Relaxed structures from a DFT study of these cases:
- the reaction [C2H2O2]H* + RuO4 → [C2H2O2]ORuO2(OH)* at a full inhibitor layer of acetic acid (bound by AcOH + OH* → C2H3O2* + H2O; 3.4 per nm²), less one molecule per cell, on amorphous SiO2 with 4.1 OH per nm²
- RuO4 adsorbed on a full inhibitor layer of acetic acid (bound by AcOH + OH* → C2H3O2* + H2O; 3.4 per nm²), less one molecule per cell, on amorphous SiO2 with 4.1 OH per nm²
- the reaction O-H* + RuO4 → O-RuO3(OH)* at a full inhibitor layer of acetic acid (bound by AcOH + OH* → C2H3O2* + H2O; 3.4 per nm²), less one molecule per cell, on amorphous SiO2 with 4.1 OH per nm²
- the reaction O-H* + RuO4 → O-RuO3(OH)* at a full inhibitor layer of acetic acid (bound by AcOH + OH* → C2H3O2* + H2O; 3.4 per nm²) on amorphous SiO2 with 4.1 OH per nm²
- the reaction [C2H2O2]H* + RuO4 → [C2H2O2]ORuO2(OH)* at a full inhibitor layer of acetic acid (bound by AcOH + OH* → C2H3O2* + H2O; 3.4 per nm²) on amorphous SiO2 with 4.1 OH per nm²
- RuO4 adsorbed on a full inhibitor layer of acetic acid (bound by AcOH + OH* → C2H3O2* + H2O; 3.4 per nm²) on amorphous SiO2 with 4.1 OH per nm²

They can include metastable forms and reference structures, such as a clean host or a free molecule. Learned potentials proposed many of the starting structures, and made any amorphous part.

A slab (C8H20O68RuSi29), relaxed in r2SCAN+rVV10 with the first 34 atoms held:
126
Lattice="12.0481 0 0 -0.1842 12.0409 0 0 0 25" pbc="T T F"
H 6.495 8.504 6
H 1.397 2.37 6.221
H 5.891 4.253 6.189
H 11.44 11.547 6.236
O 0.269 11.591 6.618
O 0.771 2.226 6.933
O 8.161 3.645 7.092
H 10.633 4.226 7.212
Si 6.606 3.958 7.436
Si 6.571 8.685 7.449
Si 0.771 0.764 7.654
O 7.192 10.182 7.744
H 2.94 4.14 7.884
Si 9.444 3.98 8.027
O 5.941 2.668 8.148
O 7.549 7.546 8.092
O 5.076 8.57 8.086
O 2.237 0.405 8.21
O 6.488 5.182 8.481
O 9.145 0.083 8.704
O 11.695 0.874 8.784
O 9.067 5.368 8.81
O 3.884 10.753 8.875
O 9.703 2.679 8.951
Si 7.654 6.183 8.968
Si 7.948 10.878 9.001
Si 3.326 0.06 9.347
Si 10.2 1.178 9.301
Si 4.285 9.267 9.312
O 8.806 9.659 9.647
O 2.968 8.441 9.835
O 6.863 11.426 10.101
O 5.329 9.28 10.562
O 2.308 11.819 10.685
Si 3.006 4.3 9.326
O 3.005 5.894 9.474
O 4.469 1.165 9.661
Si 5.352 2.521 9.657
O 4.375 3.751 9.986
O 1.797 3.575 10.124
O 7.314 6.457 10.523
Si 2.843 7.025 10.585
O 6.532 2.644 10.771
O 10.341 1.107 10.904
Si 9.2 9.478 11.216
O 1.41 6.785 11.304
O 11.739 3.3 11.542
O 10.684 10.011 11.488
O 4.132 7.043 11.589
O 9.04 3.191 11.735
Si 1.31 3.319 11.652
O 9.009 7.967 11.741
Si 7.111 11.488 11.712
Si 10.458 2.391 11.901
Si 4.973 8.407 11.922
Si 7.604 2.466 11.964
Si 7.67 7.079 11.964
Si 2 0.294 12.131
O 7.912 0.885 12.066
O 8.19 10.373 12.092
O 1.957 1.924 12.203
O 0.319 11.815 12.359
O 6.409 7.957 12.523
O 1.76 4.573 12.602
O 5.882 11.267 12.749
Si 1.224 6.105 12.782
Si 11.408 10.61 12.802
O 4.004 9.26 12.893
O 7.974 5.929 13.048
O 2.749 11.623 13.253
O 10.73 1.853 13.386
O 11.759 6.064 13.39
O 0.211 9.358 13.363
O 7.078 2.858 13.455
O 1.962 7.236 13.703
O 10.34 11.272 13.852
Si 3.356 10.294 13.964
H 5.601 4.787 14.092
H 5.162 6.47 14.306
Si 1.144 8.489 14.363
Si 5.901 11.376 14.388
Si 10.292 0.738 14.456
Si 8.556 5.702 14.536
O 9.207 4.227 14.596
O 6.155 0.875 14.813
O 8.736 1.062 14.798
Si 7.372 1.926 14.762
C 5.213 5.506 14.816
Si 11.299 6.494 14.899
O 9.718 6.798 14.872
O 2.267 9.523 14.892
O 7.147 10.456 14.944
O 4.53 10.766 14.955
H 4.221 5.215 15.15
O 0.104 7.789 15.404
H 9.484 3.885 15.468
O 1.603 4.95 15.487
O 7.433 5.953 15.692
H 9.362 9.394 15.733
O 11.204 0.945 15.765
O 11.507 5.296 16.027
C 6.132 5.622 15.988
O 7.199 2.817 16.135
C 0.678 4.733 16.231
C 7.634 10.531 16.22
O 11.703 10.564 16.164
H 8.066 8.471 16.46
C 8.592 9.427 16.504
O 1.554 0.621 16.762
O 9.235 2.984 17.046
O 7.304 11.401 16.983
O 5.819 5.497 17.136
Ru -0.085 11.916 17.139
C 8.029 2.884 17.193
C 0.713 3.878 17.448
H 10.384 1.437 17.534
H 11.877 3.243 17.487
H 1.627 3.292 17.466
H 9.033 9.559 17.488
O 10.861 0.849 18.153
H 0.676 4.527 18.327
C 7.32 2.847 18.493
H 6.582 3.652 18.506
H 6.779 1.901 18.564
O 0.205 11.215 18.644
H 8.024 2.949 19.312

A slab (C8H20O64Si29), relaxed in r2SCAN+rVV10 with the first 34 atoms held:
121
Lattice="12.0481 0 0 -0.1842 12.0409 0 0 0 27.5" pbc="T T F"
H 6.495 8.504 6
H 1.397 2.37 6.221
H 5.891 4.253 6.189
H 11.44 11.547 6.235
O 0.269 11.591 6.618
O 0.771 2.226 6.933
O 8.161 3.645 7.092
H 10.633 4.226 7.212
Si 6.606 3.958 7.436
Si 6.571 8.685 7.449
Si 0.771 0.764 7.654
O 7.192 10.182 7.743
H 2.94 4.14 7.884
Si 9.444 3.98 8.027
O 5.941 2.668 8.148
O 7.549 7.546 8.092
O 5.076 8.57 8.086
O 2.237 0.405 8.21
O 6.488 5.182 8.481
O 9.145 0.083 8.704
O 11.695 0.874 8.784
O 9.067 5.368 8.81
O 3.884 10.753 8.875
O 9.703 2.679 8.951
Si 7.654 6.183 8.968
Si 7.948 10.878 9
Si 3.326 0.06 9.347
Si 10.2 1.178 9.301
Si 4.285 9.267 9.312
O 8.806 9.659 9.647
O 2.968 8.441 9.835
O 6.863 11.426 10.101
O 5.329 9.28 10.562
O 2.308 11.819 10.685
Si 3.001 4.298 9.326
O 3.007 5.893 9.468
O 4.472 1.163 9.662
Si 5.351 2.522 9.655
O 4.368 3.747 9.988
O 1.789 3.578 10.128
O 7.315 6.459 10.523
Si 2.845 7.023 10.58
O 6.539 2.662 10.758
O 10.339 1.102 10.906
Si 9.201 9.485 11.218
O 1.411 6.778 11.296
O 10.686 10.015 11.494
O 11.742 3.281 11.568
O 4.134 7.04 11.585
Si 1.313 3.313 11.658
O 9.008 7.974 11.743
Si 7.106 11.491 11.712
O 9.047 3.182 11.758
Si 10.46 2.369 11.924
Si 4.971 8.406 11.92
Si 7.599 2.474 11.96
Si 7.67 7.085 11.962
Si 2.006 0.291 12.133
O 7.897 0.893 12.051
O 8.194 10.384 12.094
O 1.97 1.921 12.207
O 0.325 11.813 12.354
O 6.408 7.961 12.522
O 1.763 4.569 12.606
Si 1.228 6.102 12.774
Si 11.416 10.61 12.806
O 5.881 11.268 12.752
O 3.999 9.256 12.889
O 7.973 5.938 13.049
O 2.753 11.618 13.254
O 10.735 1.82 13.409
O 7.043 2.869 13.44
O 11.762 6.065 13.382
O 0.216 9.355 13.365
O 1.967 7.234 13.692
O 10.375 11.259 13.883
Si 3.355 10.286 13.965
H 5.605 4.791 14.088
H 5.193 6.485 14.272
Si 1.15 8.48 14.36
Si 5.89 11.384 14.392
Si 10.244 0.711 14.472
Si 8.557 5.701 14.533
O 9.197 4.219 14.572
O 8.675 1.044 14.728
Si 7.331 1.93 14.743
O 6.105 0.89 14.809
C 5.222 5.528 14.796
Si 11.308 6.487 14.895
O 9.725 6.785 14.882
O 2.266 9.515 14.892
O 7.152 10.486 14.95
O 4.53 10.752 14.957
H 4.221 5.259 15.124
H 9.505 3.882 15.433
O 0.106 7.784 15.402
O 1.632 4.999 15.484
O 7.44 5.942 15.696
H 9.437 9.555 15.709
O 11.018 0.83 15.886
O 11.516 5.252 15.988
C 6.128 5.648 15.977
O 7.208 2.814 16.127
C 0.683 4.668 16.153
C 7.65 10.582 16.22
H 8.204 8.549 16.439
H 10.585 1.43 16.509
C 8.673 9.533 16.488
H 0.52 2.641 16.669
O 9.272 2.91 16.996
O 7.276 11.428 16.991
O 5.794 5.552 17.123
C 8.065 2.891 17.162
C 0.689 3.592 17.183
H 9.117 9.687 17.466
H 1.669 3.546 17.652
H 11.946 3.73 17.916
C 7.38 2.99 18.472
H 6.745 3.879 18.458
H 6.727 2.124 18.596
H 8.108 3.046 19.275

A slab (C8H20O68RuSi29), relaxed in r2SCAN+rVV10 with the first 34 atoms held:
126
Lattice="12.0481 0 0 -0.1842 12.0409 0 0 0 25" pbc="T T F"
H 6.495 8.504 6
H 1.397 2.37 6.221
H 5.891 4.253 6.189
H 11.44 11.547 6.236
O 0.269 11.591 6.618
O 0.771 2.226 6.933
O 8.161 3.645 7.092
H 10.633 4.226 7.212
Si 6.606 3.958 7.436
Si 6.571 8.685 7.449
Si 0.771 0.764 7.654
O 7.192 10.182 7.744
H 2.94 4.14 7.884
Si 9.444 3.98 8.027
O 5.941 2.668 8.148
O 7.549 7.546 8.092
O 5.076 8.57 8.086
O 2.237 0.405 8.21
O 6.488 5.182 8.481
O 9.145 0.083 8.704
O 11.695 0.874 8.784
O 9.067 5.368 8.81
O 3.884 10.753 8.875
O 9.703 2.679 8.951
Si 7.654 6.183 8.968
Si 7.948 10.878 9.001
Si 3.326 0.06 9.347
Si 10.2 1.178 9.301
Si 4.285 9.267 9.312
O 8.806 9.659 9.647
O 2.968 8.441 9.835
O 6.863 11.426 10.101
O 5.329 9.28 10.562
O 2.308 11.819 10.685
Si 3.003 4.301 9.322
O 3.018 5.894 9.469
O 4.473 1.161 9.661
Si 5.348 2.521 9.653
O 4.366 3.744 9.99
O 1.782 3.57 10.096
O 7.339 6.448 10.534
Si 2.833 7.024 10.581
O 6.537 2.655 10.756
O 10.336 1.104 10.906
Si 9.202 9.498 11.218
O 1.388 6.772 11.269
O 11.736 3.289 11.542
O 10.674 10.06 11.485
Si 1.308 3.325 11.629
O 4.119 7.046 11.593
O 9.042 3.19 11.744
O 9.02 7.986 11.749
Si 7.102 11.493 11.712
Si 10.458 2.381 11.912
Si 4.968 8.406 11.924
Si 7.601 2.471 11.951
Si 7.688 7.09 11.97
Si 2.012 0.308 12.13
O 7.903 0.892 12.057
O 8.179 10.377 12.096
O 1.972 1.939 12.187
O 0.329 11.84 12.366
O 6.406 7.941 12.521
O 1.757 4.589 12.555
Si 1.217 6.119 12.768
Si 11.4 10.649 12.805
O 5.877 11.281 12.752
O 4.014 9.271 12.896
O 8.026 5.966 13.082
O 2.775 11.646 13.241
O 10.729 1.851 13.402
O 7.05 2.878 13.431
O 11.75 6.079 13.39
O 0.167 9.384 13.374
O 1.946 7.315 13.613
O 10.355 11.299 13.879
H 5.793 4.734 13.989
Si 3.359 10.307 13.961
H 5.066 6.327 14.196
Si 1.139 8.522 14.339
Si 5.887 11.395 14.392
Si 10.25 0.75 14.478
Si 8.607 5.651 14.547
O 9.233 4.17 14.579
Si 7.327 1.946 14.742
C 5.277 5.379 14.697
O 6.108 0.902 14.805
O 8.683 1.082 14.757
Si 11.365 6.471 14.931
O 2.236 9.574 14.871
O 7.157 10.504 14.947
H 4.326 4.949 15.006
O 9.768 6.692 15.01
O 4.529 10.769 14.962
O 1.769 5.183 15.135
O 0.122 7.807 15.396
H 9.48 3.8 15.452
O 7.438 5.843 15.703
H 9.458 9.615 15.723
O 11.054 0.864 15.873
C 6.127 5.659 15.882
O 11.776 5.283 16.04
O 7.175 2.848 16.116
C 1.042 4.97 16.076
O 3.749 7.299 16.243
C 7.644 10.6 16.221
H 8.232 8.574 16.422
H 10.681 1.491 16.504
C 8.683 9.566 16.489
O 9.229 2.977 17.006
O 5.719 5.758 17.033
O 7.255 11.437 16.993
C 8.022 2.929 17.162
H 1.438 3.284 17.309
C 1.581 4.371 17.352
O 2.973 4.597 17.398
H 9.109 9.714 17.477
Ru 3.645 6.368 17.653
O 1.874 6.899 18.108
H 1.039 4.765 18.213
H 1.829 7.858 18.219
H 6.576 3.778 18.445
C 7.323 2.983 18.469
H 6.789 2.041 18.609
O 4.366 6.558 19.154
H 8.034 3.143 19.273
